Relaxed structures: OsTi on amorphous Al2O3

The learned potential PET-MAD made the oxide and the electrode by melting and quenching. DFT then relaxed the atoms toward forces of 0.1 eV/Å.

A periodic stack of oxide and electrode (Al58O87Os38Ti38), relaxed in r2SCAN:
221
Lattice="10.5 0 0 0 10.5 0 0 0 27.5166" pbc="T T T"
O 8.574 2.469 0.167
O 0.499 6.643 0.187
O 6.148 6.761 0.209
Al 8.212 10.123 0.246
O 8.725 8.352 0.259
Al 1.231 3.007 0.462
O 8.706 5.882 0.54
O 3.05 2.542 0.75
Al 4.445 1.464 0.939
O 1.575 9.585 0.9
Al 4.925 5.781 1.009
O 10.334 3.982 1.125
Al 7.359 7.66 1.122
O 3.895 10.275 1.082
O 6.705 9.301 1.19
O 0.451 1.424 1.265
O 3.336 6.403 1.332
Al 10.237 5.712 1.599
O 8.274 0.624 1.884
Al 8.99 2.339 1.893
O 5.643 1.456 2.271
Al 2.59 9.816 2.333
O 5.718 5.06 2.361
Al 6.693 10.477 2.449
O 7.669 3.347 2.746
O 1.03 6.276 2.703
O 7.315 7.098 2.808
Al 2.713 6.636 2.941
Al 0.457 0.906 2.976
Al 7.536 5.183 3.069
O 9.285 5.543 3.223
O 10.092 2.401 3.371
O 2.743 8.373 3.389
O 2.204 0.674 3.46
Al 6.328 2.5 3.6
O 10.291 9.995 3.625
O 3.199 5.224 3.919
O 6.057 9.608 3.861
Al 5.025 5.107 4.002
Al 6.422 7.88 4.101
Al 0.092 6.21 4.202
O 4.963 3.361 4.336
O 4.985 6.872 4.321
O 6.85 5.031 4.725
Al 10.405 3.236 4.873
O 6.658 1.388 4.956
O 0.554 7.657 5.035
O 0.762 4.832 5.102
Al 2.431 8.399 5.228
Al 10.391 9.312 5.186
Al 2.224 0.921 5.335
Al 5.336 10.443 5.412
Al 2.476 5.157 5.569
O 3.975 1.208 5.678
O 0.978 2.104 5.675
O 4.121 9.073 5.717
O 6.631 7.864 5.84
O 1.563 9.835 5.848
O 8.981 3.372 5.876
Al 4.603 2.86 6.003
O 2.904 6.844 5.968
Al 4.736 7.435 6.078
Al 7.544 4.335 6.211
O 9.03 9.373 6.161
O 3.306 3.947 6.532
O 6.208 3.152 6.827
Al 7.372 1.451 6.859
Al 7.567 8.957 6.856
O 6.398 10.353 6.895
O 7.854 5.523 7.439
Ti 10.223 2.485 7.609
O 5.026 6.699 7.615
Al 6.656 6.537 8.291
Ti 2.567 3.559 8.509
O 7.327 8.267 8.456
Ti 2.285 9.646 8.645
Ti 0.599 6.463 8.685
Ti 6.231 3.144 9.002
Os 8.487 1.655 9.168
Ti 6.509 10.155 9.264
Os 1.085 1.188 9.355
Ti 8.503 4.902 9.382
Ti 4.288 6.786 9.502
Os 0.075 3.708 9.715
Ti 3.798 1.141 9.838
Os 2.112 5.325 10.152
Os 2.005 7.941 10.28
Os 4.348 3.638 10.398
Os 4.32 9.292 10.445
Ti 10.4 9.558 10.382
Os 6.262 5.512 10.536
Ti 7.633 7.771 10.508
Os 10.027 6.531 10.835
Os 6.097 1.474 10.878
Ti 2.231 2.729 11.28
Os 8.076 3.148 11.283
Os 8.232 0.071 11.608
Ti 10.227 1.746 11.574
Os 2.113 10.426 11.715
Ti 3.692 5.76 12.136
Ti 0.643 4.518 12.353
Ti 8.157 5.389 12.456
Ti 5.909 9.775 12.451
Os 6.152 7.231 12.561
Ti 1.008 8.007 12.621
Os 8.775 8.21 12.649
Os 5.849 3.87 12.697
Os 3.616 8.154 12.843
Ti 4.289 1.7 12.926
Os 10.317 10.354 13.304
Ti 7.233 1.88 13.425
Os 1.558 1.901 13.564
Os 3.255 3.946 13.841
Os 10.2 6.133 13.86
Os 9.502 2.966 14.037
Ti 2.667 9.899 14.368
Ti 5.123 5.89 14.452
Os 7.723 6.955 14.706
Ti 7.621 9.703 14.742
Os 5.419 0.596 14.935
Ti 2.193 6.688 14.873
Os 5.216 8.321 15.137
Ti 10.155 8.582 15.127
Ti 1.025 4.056 15.193
Ti 7.711 4.435 15.193
Os 5.427 3.243 15.365
Ti 0.162 1.167 15.576
Ti 3.073 1.956 15.759
Ti 7.747 1.707 16.202
Os 3.379 4.733 16.43
Os 9.947 6.179 16.427
Os 1.584 8.396 16.718
Os 3.653 10.048 16.726
Os 6.039 5.87 16.832
Os 9.631 3.835 16.868
Ti 3.95 7.34 17.026
Os 7.921 7.905 16.994
Os 6.382 9.958 17.144
Os 9.292 10.252 17.172
Os 1.552 2.867 17.523
Ti 5.13 1.498 17.711
Ti 1.56 5.845 17.776
Os 6.998 3.152 17.893
Ti 1.574 0.486 17.967
Ti 10.039 8.145 18.223
Ti 4.805 4.259 18.402
Ti 8.11 5.492 18.351
Os 9.695 2.125 18.529
Al 6.107 7.81 18.69
Ti 7.826 0.561 19.011
O 1.817 6.096 19.78
O 8.091 5.122 20.129
O 9.659 7.672 20.109
O 4.413 4.363 20.381
O 6.516 7.769 20.493
O 7.839 9.993 20.747
Al 9.132 3.849 20.813
Al 3.217 5.615 20.795
Al 0.427 6.637 20.787
Al 8.221 8.227 20.99
O 10.37 5.121 21.54
O 3.82 7.136 21.62
Al 5.213 3.355 21.69
Al 5.247 8.163 21.655
Al 6.829 0.327 21.909
O 6.362 1.998 21.851
O 5.145 9.965 21.932
O 1.003 7.652 22.11
O 2.446 5.161 22.332
O 3.896 2.326 22.439
O 8.803 3.246 22.412
O 8.679 7.782 22.698
Al 4.128 0.577 22.867
O 5.564 4.497 22.916
Al 0.813 4.88 23.005
Al 2.477 6.94 23.042
O 6.045 7.638 23.134
O 7.843 0.415 23.328
O 2.423 0.756 23.487
Al 8.011 2.216 23.496
Al 2.588 2.57 23.619
Al 5.448 6.014 23.618
Al 10.306 7.668 23.594
O 1.04 3.322 23.822
O 2.753 8.606 23.924
O 0.96 6.306 24.078
O 10.481 9.459 24.125
Al 7.628 7.604 24.191
O 3.892 6.412 24.329
O 5.068 0.606 24.411
Al 1.664 9.931 24.359
O 9.344 1.685 24.678
Al 8.998 10.394 24.768
O 6.83 2.606 24.869
O 6.67 6.206 24.94
Al 5.144 2.258 24.987
O 3.573 3.033 25.054
O 9.22 7.257 25.119
O 7.474 9.163 25.053
Al 10.469 2.889 25.218
Al 3.743 7.893 25.199
Al 6.043 10.044 25.546
O 9.764 4.325 25.818
O 4.64 9.124 26.097
O 1.979 10.249 26.066
Al 6.287 5.522 26.444
O 0.943 2.102 26.469
O 2.775 7.644 26.635
O 9.598 10.403 26.614
O 6.98 0.533 26.71
Al 7.099 2.358 26.684
Al 3.573 3.551 26.799
Al 9.537 7.104 26.826
O 5.139 2.235 26.903
O 7.144 4.153 26.933
O 4.655 4.951 26.972
O 2.086 4.49 27.146
Al 0.691 0.386 27.241
Al 3.015 9.367 27.222
Al 8.907 4.206 27.29
Al 2.154 6.222 27.419

A periodic stack of oxide and electrode (Al58O87Os38Ti38), relaxed in r2SCAN:
221
Lattice="10.5 0 0 0 10.5 0 0 0 27.5257" pbc="T T T"
O 10.137 0.821 0.03
O 7.513 2.812 0.132
O 7.071 7.738 0.411
O 2.763 1.729 0.491
O 2.457 9.851 0.572
Al 8.585 1.491 0.668
Al 2.407 8 0.765
O 5.332 3.832 0.865
O 4.296 8.053 0.929
Al 0.637 10.027 0.865
O 0.491 3.284 1.032
Al 7.083 4.512 1.079
Al 1.599 4.758 1.377
O 2.397 6.434 1.606
O 0.697 8.338 1.604
Al 2.817 0.62 1.991
O 0.068 5.374 2.097
O 6.528 5.855 2.212
Al 7.351 7.397 2.186
O 9.064 1.75 2.286
Al 4.321 3.449 2.261
Al 9.814 3.652 2.341
O 1.065 0.527 2.43
O 8.141 4.154 2.474
Al 4.66 8.414 2.608
O 2.858 4.347 2.713
Al 0.143 7.028 2.689
O 3.949 1.778 2.803
O 6.393 8.761 2.905
O 8.909 7.399 3.09
O 3.545 9.666 3.162
Al 2.853 6.054 3.253
Al 10.292 1.275 3.467
O 5.49 3.598 3.587
O 4.311 6.947 3.584
Al 6.975 4.655 3.787
O 10.443 3.058 3.911
O 1.422 6.784 4.005
Al 4.82 1.905 4.352
Al 6.607 9.611 4.538
O 6.354 0.883 4.573
O 9.789 0.33 4.779
O 6.915 6.278 4.78
Al 8.671 7.075 4.955
Al 3.567 9.592 5.02
O 7.771 3.498 5.073
Al 5.299 6.954 5.096
O 9.504 5.532 5.184
O 5.183 8.772 5.221
Al 9.534 3.808 5.272
O 3.748 0.804 5.394
O 7.899 8.823 5.39
Al 1.255 7.393 5.671
O 10.147 8.037 5.666
Al 6.906 2.16 5.775
O 2.585 8.504 5.923
Al 9.44 9.633 5.935
O 5.207 2.812 5.952
O 4.33 5.924 6.107
O 10.113 2.746 6.601
O 2.788 3.442 6.555
Al 3.587 1.749 6.927
Al 4.362 4.319 6.889
O 1.605 6.328 7.009
O 7.656 1.351 7.097
O 1.919 1.244 7.416
Al 1.24 2.946 7.389
O 9.657 10.23 7.617
Ti 3.448 7.009 7.722
Al 9.33 1.554 7.845
Ti 0.841 5.721 8.636
Os 5.168 2.732 8.79
Ti 6.742 0.871 8.854
Ti 7.682 4.072 9.14
Ti 6.893 7.046 9.22
Ti 1.988 1.044 9.335
Os 4.714 8.693 9.299
Os 5.192 5.3 9.369
Ti 9.87 9.469 9.502
Os 0.184 3.243 9.671
Ti 3.12 3.663 9.84
Os 4.245 0.601 10.039
Os 9.068 5.698 10.044
Os 2.844 6.377 10.074
Os 8.374 1.843 10.387
Ti 2.412 8.794 10.399
Os 0.343 7.387 10.629
Os 0.184 0.821 10.93
Ti 5.977 2.993 11.094
Os 8.233 7.983 11.175
Ti 0.987 4.903 11.277
Ti 4.929 7.438 11.357
Os 6.821 5.665 11.684
Ti 5.722 10.289 11.742
Os 2.136 2.559 11.798
Os 4.112 4.837 11.949
Os 8.262 10.273 11.926
Ti 8.741 3.847 11.965
Ti 2.765 0.206 12.391
Ti 0.024 9.095 12.411
Os 9.43 6.177 12.915
Ti 2.139 6.988 12.862
Os 4.58 2.079 12.981
Os 7.375 1.867 13.195
Ti 0.042 1.374 13.45
Os 0.646 3.835 13.443
Ti 7.28 8.071 13.548
Os 4.239 8.816 13.501
Ti 6.364 4.077 13.739
Ti 4.95 6.417 13.774
Ti 3.067 4.308 14.303
Os 1.599 9.348 14.329
Os 6.229 10.329 14.363
Os 9.08 10.017 14.46
Os 2.361 1.604 14.582
Os 8.812 3.81 14.682
Ti 10.17 7.74 14.91
Os 2.964 7.178 15.298
Ti 5.074 2.036 15.4
Os 0.425 5.461 15.399
Ti 7.869 6.05 15.617
Ti 8.303 1.53 15.763
Os 5.725 8.021 15.768
Ti 0.802 2.978 15.917
Ti 3.711 9.773 16.128
Ti 4.865 5.397 16.259
Ti 0.428 10.438 16.303
Ti 8.017 8.889 16.541
Os 6.306 0.234 17.015
Os 3.55 3.448 17.03
Os 1.23 7.986 17.042
Os 6.586 3.59 17.208
Os 9.248 4.048 17.222
Ti 2.111 5.585 17.333
Os 2.366 1.225 17.379
Os 9.541 6.64 17.443
Os 3.959 7.62 17.777
Os 10.271 1.93 17.865
Os 6.602 6.592 17.924
Ti 4.818 1.61 18.379
Ti 7.756 1.725 18.517
Ti 2.445 9.524 18.677
Ti 4.882 4.837 18.887
Ti 5.732 8.917 18.995
Ti 7.95 4.974 19.153
Al 8.4 7.827 19.154
Al 1.845 1.568 19.77
O 5.254 1.686 20.181
O 7.852 1.542 20.416
O 8.001 8.935 20.366
O 1.957 10.337 20.436
O 0.402 2.565 20.729
O 4.941 4.356 20.866
O 5.448 9.751 20.894
O 2.867 2.414 20.984
Al 9.373 1.832 21.232
Al 6.449 0.71 21.287
O 5.347 7.095 21.356
Al 4.569 2.694 21.507
O 9.923 0.218 21.572
O 7.604 5.027 21.62
Al 0.925 9.886 21.717
Al 5.905 5.553 21.768
O 0.148 8.315 21.786
Al 8.805 9.297 21.827
Al 1.612 3.223 21.86
Al 4.953 8.565 22.081
O 2.032 4.819 22.43
O 5.885 1.868 22.56
O 7.678 10.491 22.602
O 8.761 2.613 22.777
Al 8.51 4.391 22.981
Al 10.181 7.17 23.03
O 8.554 7.904 23.047
O 3.479 8.765 23.124
O 3.948 3.078 23.245
O 10.047 5.383 23.262
O 0.949 2.759 23.441
Al 3.536 4.755 23.387
O 1.318 10.41 23.397
O 5.21 5.409 23.489
O 5.844 8.909 23.604
Al 8.098 1.226 23.792
Al 0.926 4.441 24.143
Al 2.057 8.992 24.11
Al 5.202 2.134 24.216
Al 7.318 8.257 24.24
O 0.835 7.719 24.309
Al 0.739 1.296 24.388
O 7.813 4.538 24.609
Al 4.476 9.504 24.618
O 4.259 0.77 24.839
O 9.554 0.772 24.795
O 2.516 5.114 24.805
O 6.807 1.23 24.996
Al 6.061 5.224 25.096
O 6.871 6.856 25.246
O 5.46 3.505 25.518
O 8.269 8.853 25.606
O 2.9 9.422 25.567
O 0.027 3.951 25.653
O 1.728 1.558 25.813
Al 9.022 4.787 25.946
O 9.64 6.517 26.117
Al 0.518 7.577 26.053
O 5.48 9.127 26.124
Al 9.284 10.209 26.281
Al 6.352 0.152 26.388
Al 3.033 5.633 26.401
O 4.746 6.138 26.363
Al 3.193 0.599 26.525
Al 8.044 7.185 26.561
O 0.12 9.115 26.743
O 2.043 7.088 26.751
Al 5.785 2.729 27.095
Al 5.403 7.655 27.13
O 5.114 1.107 27.203
Al 1.474 2.696 27.209
O 7.806 5.32 27.17
O 7.814 0.137 27.345
O 2.389 4.322 27.353

A periodic stack of oxide and electrode (Al58O87Os38Ti38), relaxed in r2SCAN:
221
Lattice="10.5 0 0 0 10.5 0 0 0 27.4854" pbc="T T T"
O 8.6 8.717 0.174
O 6.401 0.365 0.422
O 0.928 1.222 0.463
O 6.021 7.748 0.585
O 8.605 2.278 0.737
Al 6.755 6.196 0.801
Al 6.944 9.206 0.824
Al 9.695 7.533 0.906
Al 2.529 1.63 1.312
Al 3.693 6.364 1.307
Al 10.149 1.9 1.493
O 5.235 5.321 1.465
Al 2.226 9.061 1.584
O 8.274 6.723 1.782
O 0.718 8.031 1.805
Al 7.412 1.254 1.89
O 3.374 3 2.041
O 2.414 5.502 2.315
O 3.513 7.963 2.255
O 2.524 0.152 2.399
O 6.279 2.507 2.352
Al 5.026 3.672 2.387
O 7.28 9.919 2.457
O 0.87 2.557 2.733
O 9.217 1.152 2.821
Al 1.327 6.728 2.955
O 10.299 6.039 3.445
Al 8.554 6.406 3.448
Al 2.506 3.756 3.463
O 4.298 4.323 3.922
Al 10.386 1.592 4.061
O 8.216 4.778 4.068
Al 3.885 8.151 4.108
Al 7.17 9.372 4.126
Al 2.527 0.497 4.189
O 1.983 7.695 4.256
O 5.739 8.309 4.299
O 8.252 7.841 4.439
O 2.897 2.197 4.562
Al 10.133 4.702 4.634
O 0.885 0.327 4.843
O 1.486 4.625 4.828
O 3.642 9.814 4.845
O 10.011 2.967 5.073
O 7.358 0.195 5.231
Al 4.569 5.125 5.426
O 4.129 6.825 5.369
Al 7.735 4.704 5.795
O 6.21 5.557 5.895
Al 5.791 7.479 5.924
Al 1.391 7.674 5.886
O 5.54 2.353 5.977
Al 3.851 2.365 6.061
O 9.262 5.722 6.053
Al 8.804 7.492 6.142
O 10.282 8.421 6.125
Al 7.013 1.526 6.292
Al 1.815 4.718 6.611
O 8.041 3.177 6.68
O 3.555 4.146 6.653
O 2.121 8.999 6.749
Al 3.697 9.803 6.732
Al 0.49 10.033 6.7
O 9.791 0.885 6.784
Al 9.834 2.651 6.846
O 3.161 1.013 6.979
O 1.694 6.399 7.013
O 7.285 7.703 6.999
O 5.124 8.819 6.998
O 0.706 3.633 7.426
O 7.252 1.188 8.046
Al 6.124 8.274 8.473
Ti 9.171 0.454 8.67
Ti 2.253 7.583 8.732
Ti 2.363 0.913 8.859
Ti 4.067 4.493 8.964
Ti 8.005 2.944 9.075
Os 0.715 9.43 9.449
Ti 5.972 0.743 9.499
Ti 0.465 3.903 9.478
Os 4.395 6.898 9.866
Ti 10.151 7.125 9.957
Os 3.617 9.624 10.005
Ti 6.657 5.808 10.247
Os 8.346 9.197 10.183
Os 3.958 2.243 10.253
Os 8.943 4.949 10.484
Os 2.312 5.322 10.49
Os 10.376 1.501 10.679
Os 6.648 3.073 10.938
Os 5.982 9.104 10.906
Ti 7.966 0.817 11.57
Os 2.128 7.82 11.591
Ti 1.903 10.459 11.592
Ti 1.918 2.845 11.762
Ti 4.571 4.281 11.816
Os 10.152 8.985 11.894
Ti 4.874 1.017 12.166
Ti 9.417 3.329 12.3
Ti 4.888 7.067 12.277
Ti 8.012 7.524 12.336
Ti 0.309 6.064 12.435
Os 7.21 5.189 12.751
Os 3.84 9.395 13.156
Os 2.853 5.485 13.257
Ti 10.411 0.791 13.396
Ti 6.821 2.869 13.678
Os 6.37 9.018 13.668
Os 2.444 1.137 13.883
Os 1.115 3.654 14.047
Os 7.76 0.421 14.079
Os 3.913 3.094 14.062
Os 1.327 9.039 14.056
Os 9.267 5.447 14.248
Ti 5.32 5.249 14.418
Ti 9.435 8.5 14.51
Ti 5.067 0.821 14.888
Os 9.28 2.604 14.879
Ti 1.208 6.556 14.907
Ti 4.053 7.674 15.052
Ti 7.074 7.164 15.352
Os 3.067 9.944 15.852
Ti 1.171 1.479 16.017
Os 9.46 0.075 16.102
Ti 3.069 4.656 16.137
Os 5.437 3.294 16.225
Ti 7.908 4.478 16.191
Os 7.173 1.58 16.374
Os 0.209 4.156 16.427
Ti 6.092 9.712 16.641
Os 9.611 6.644 16.667
Ti 0.894 8.852 16.742
Os 5.536 5.913 16.923
Os 3.568 1.692 17.091
Os 8.314 8.739 17.293
Os 1.564 6.368 17.431
Ti 9.341 2.212 17.609
Os 3.582 8.029 17.555
Os 2.079 3.522 18.01
Os 7.246 3.725 18.39
Os 4.571 3.754 18.589
Ti 8.098 6.486 18.65
Ti 3.431 10.285 18.644
Ti 5.856 1.492 18.756
Ti 10.35 4.944 18.839
Ti 5.727 8.17 18.811
Ti 3.464 5.967 19.087
Al 8.586 10.212 19.387
O 9.473 1.308 19.46
Os 5.932 5.871 19.582
Al 8.67 2.716 20.147
O 7.009 0.37 20.167
O 2.282 9.662 20.333
O 9.271 6.416 20.361
O 4.424 0.945 20.465
O 9.915 9.506 20.521
O 10.032 3.87 20.735
O 2.934 6.603 20.851
O 5.084 8.795 20.912
O 1.374 1.705 20.982
Al 3.271 8.353 20.987
Al 0.84 10.498 20.996
Al 3.157 1.983 21.211
Al 6.111 3.724 21.154
Al 9.461 7.997 21.346
Al 5.691 10.456 21.266
Al 8.503 4.999 21.373
Al 6.354 7.455 21.477
O 7.8 3.268 21.578
O 2.752 3.681 21.553
O 6.686 5.521 21.583
Al 0.92 3.382 21.789
O 7.846 8.245 21.839
Al 2.749 5.346 22.064
O 1.049 5.186 22.424
O 5.356 3.125 22.713
O 0.13 7.782 22.774
O 3.028 8.308 22.78
O 0.886 10.298 22.774
O 5.645 0.168 23.002
O 3.185 1.392 22.954
O 8.779 5.714 22.995
O 5.922 7.5 23.253
O 3.859 5.65 23.438
Al 10.447 6.132 23.361
O 0.633 2.728 23.458
Al 1.448 8.783 23.648
Al 1.63 1.087 23.766
Al 4.752 1.669 23.752
Al 4.224 7.384 23.751
Al 7.357 6.484 23.937
Al 5.051 4.368 24.006
O 6.401 5.215 24.602
Al 5.731 9.722 24.585
O 4.113 3.126 24.862
O 0.179 5.415 24.942
O 2.122 9.969 24.913
O 1.835 7.433 25.023
Al 0.429 3.504 25.109
O 8.523 7.067 25.244
O 4.455 8.459 25.152
O 5.039 0.712 25.285
O 7.249 9.458 25.263
O 1.474 1.803 25.501
Al 8.719 8.856 25.842
O 10.194 9.77 25.824
O 9.345 3.691 25.959
Al 2.906 8.474 26.042
Al 2.911 2.811 26.069
Al 9.184 5.586 26.125
O 1.849 4.223 26.208
Al 1.49 6.057 26.23
Al 1.114 0.117 26.377
O 6.34 2.824 26.639
Al 5.425 1.408 26.86
Al 7.902 3.36 26.985
O 10.414 6.392 27.227
O 2.914 6.796 27.214
O 3.626 1.766 27.325
O 7.781 5.162 27.26
O 2.273 9.486 27.372

A periodic stack of oxide and electrode (Al58O87Os38Ti38), relaxed in r2SCAN:
221
Lattice="10.5 0 0 0 10.5 0 0 0 27.2271" pbc="T T T"
Al 4.435 2.065 0.157
O 8.495 0.291 0.312
O 8.052 2.998 0.257
Al 7.777 7.006 0.649
Al 4.905 5.106 0.681
O 6.016 6.453 0.78
O 5.412 3.366 0.944
O 3.243 5.416 1.195
O 3.828 8.485 1.249
O 4.635 0.787 1.414
Al 0.857 2.232 1.427
O 1.311 3.9 1.486
Al 3.079 10.261 1.53
O 7.231 8.529 1.576
Al 7.007 3.07 1.736
O 0.921 6.555 1.71
Al 2.357 7.644 1.826
Al 5.503 8.035 1.863
Al 8.739 0.548 2.007
O 2.193 1.342 2.212
O 8.568 6.61 2.261
O 7.2 1.415 2.424
O 10.025 1.747 2.547
O 1.744 9.219 2.497
Al 2.083 5.143 2.619
O 9.395 9.62 2.74
O 7.055 4.313 2.888
Al 10.157 6.239 2.897
Al 8.309 8.263 3.044
Al 5.647 0.679 3.052
O 5.374 9.447 3.128
O 2.884 6.748 3.271
O 5.799 7.013 3.404
Al 2.856 2.312 3.549
O 3.135 4.057 3.616
Al 0.477 9.079 3.85
O 4.444 1.74 3.855
O 0.596 5.102 3.899
Al 6.665 5.559 4.011
O 9.866 7.596 4.045
Al 0.036 1.603 4.253
Al 5.809 8.458 4.522
O 7.58 8.363 4.734
O 1.649 2.048 4.815
O 6.343 0.654 4.864
Al 2.922 7.353 4.876
O 10.491 10.466 4.861
O 9.268 2.332 5.235
Al 3.868 4.583 5.181
O 1.492 8.259 5.214
O 5.494 5.111 5.267
O 7.9 5.771 5.367
O 4.266 8.375 5.441
Al 5 1.836 5.549
Al 7.623 1.612 5.622
Al 8.906 7.295 5.644
Al 0.976 5.183 5.653
O 2.669 5.787 5.732
O 6.459 2.857 6.019
O 3.75 3.124 6.119
O 10.396 6.346 6.404
O 3.759 0.735 6.456
Al 9.887 10.396 6.54
Al 6.925 4.598 6.62
Al 2.279 2.168 6.693
O 0.988 3.733 6.722
O 9.69 8.672 6.671
O 8.278 0.538 6.843
Al 9.956 2.799 6.888
Al 3.742 9.39 6.872
Al 0.817 7.933 7.022
O 0.405 1.258 7.23
O 8.543 3.675 7.386
O 2.026 9.179 7.502
Ti 4.487 0.969 8.414
Ti 7.392 0.148 8.595
Os 10.261 6.149 8.676
Os 5.142 9.124 8.89
Ti 4.968 4.047 9.052
Ti 1.472 4.196 9.094
Ti 8.283 3.381 9.279
Ti 0.551 1.105 9.419
Ti 7.158 6.461 9.393
Ti 2.568 9.43 9.425
Os 2.99 2.219 9.938
Ti 9.447 8.184 9.938
Os 6.171 2.029 10.018
Ti 1.458 6.821 10.362
Os 8.722 0.732 10.489
Ti 4.44 7.294 10.495
Os 7.027 8.982 10.531
Os 9.175 5.251 10.686
Os 0.224 3.018 10.868
Os 6.281 4.844 10.934
Os 3.402 4.887 10.907
Ti 4.748 10.365 11.024
Os 0.62 9.622 11.13
Ti 4.67 2.658 12.045
Ti 7.828 2.944 12.042
Ti 2.225 0.835 12.059
Os 7.855 6.889 12.068
Os 2.896 8.596 12.085
Os 8.864 9.206 12.379
Os 6.882 0.591 12.534
Os 0.177 7.237 12.509
Os 2.119 3.407 12.629
Ti 9.92 1.224 12.719
Os 5.134 6.341 12.765
Ti 2.455 6.021 12.979
Ti 5.96 8.679 12.996
Ti 10.251 4.623 13.051
Os 4.145 0.028 13.572
Os 7.283 4.891 13.638
Ti 0.638 9.527 13.918
Ti 4.516 4.497 14.27
Ti 6.139 1.968 14.513
Os 8.686 2.526 14.495
Ti 8.976 7.118 14.533
Os 3.829 8.06 14.539
Ti 8.223 10.068 14.64
Ti 0.941 2.35 14.692
Os 3.546 2.142 14.798
Ti 1.426 7.278 15.208
Os 2.016 4.49 15.364
Ti 6.081 6.908 15.358
Os 9.843 4.873 15.555
Ti 5.402 9.905 15.71
Os 10.17 0.673 15.971
Ti 7.259 4.238 15.953
Ti 2.434 10.431 16.138
Os 10.268 8.579 16.43
Os 7.586 1.096 16.629
Os 4.649 3.968 16.739
Os 7.485 8.529 16.775
Ti 3.469 6.106 16.885
Ti 2.349 2.753 17.228
Ti 9.4 2.914 17.238
Ti 5.037 1.725 17.27
Os 0.959 6.185 17.278
Os 4.394 8.354 17.338
Ti 8.781 6.302 17.531
Os 6.158 6.01 17.666
Os 0.896 0.891 18.046
Ti 1.956 8.347 18.199
Os 7.14 3.599 18.25
Os 3.499 0.042 18.375
Ti 9.095 9.892 18.399
Os 6.044 10.211 18.387
Ti 6.514 7.925 19.059
Os 7.561 1.37 19.196
O 9.44 6.069 19.455
Al 8.857 4.466 19.942
O 9.409 8.895 20.045
O 0.477 0.905 20.303
Al 10.432 7.328 20.27
O 1.592 8.441 20.464
O 3.349 0.566 20.555
Al 1.745 10.274 20.56
O 10.329 3.619 20.798
O 7.14 7.613 20.86
O 8.111 1.861 21.122
Al 9.872 1.923 21.106
O 1.087 6.134 21.197
O 5.22 3.129 21.337
Al 3.84 2.007 21.353
O 7.858 4.58 21.537
O 2.752 3.454 21.635
Al 1.214 4.414 21.609
Al 8.424 8.635 21.558
Al 6.945 3.035 21.731
Al 2.286 7.38 21.846
O 5.496 5.784 21.944
Al 7.177 6.186 21.892
O 9.589 7.327 21.969
Al 4.245 4.512 22.161
O 3.838 8.426 22.187
O 3.207 5.957 22.475
O 1.815 10.438 22.467
O 8.024 9.885 22.623
O 4.262 1.143 22.949
O 9.887 1.47 22.893
Al 4.631 7.005 22.935
Al 3.5 10.018 22.895
Al 0.069 6.507 23.188
O 0.557 4.706 23.27
Al 8.204 0.878 23.407
O 6.882 2.151 23.363
O 7.37 7.024 23.381
O 1.39 7.717 23.452
Al 0.833 0.817 23.625
O 4.807 3.886 23.844
Al 5.221 2.162 24.067
O 1.43 2.22 24.608
O 4.886 6.787 24.594
O 3.398 9.477 24.609
Al 0.501 3.744 24.751
O 9.706 6.431 24.753
Al 7.933 6.785 24.948
Al 5.231 5.182 25.032
Al 1.721 8.685 24.962
O 0.929 10.31 25.065
O 8.293 0.589 25.182
O 9.401 3.259 25.398
O 7.042 5.189 25.504
O 4.842 1.487 25.688
Al 4.354 10.167 25.941
Al 1.701 1.191 26.143
O 1.138 4.829 26.054
O 4.196 4.685 26.34
Al 0.152 6.35 26.322
O 1.242 7.7 26.316
O 8.004 7.984 26.285
O 5.891 9.62 26.344
Al 8.359 4.334 26.356
Al 7.592 9.764 26.364
Al 9.024 1.683 26.466
O 2.851 0.007 26.947
O 2.749 2.56 27.006
O 0.254 1.625 27.113
O 9.076 5.771 27.122
Al 2.454 4.332 27.166
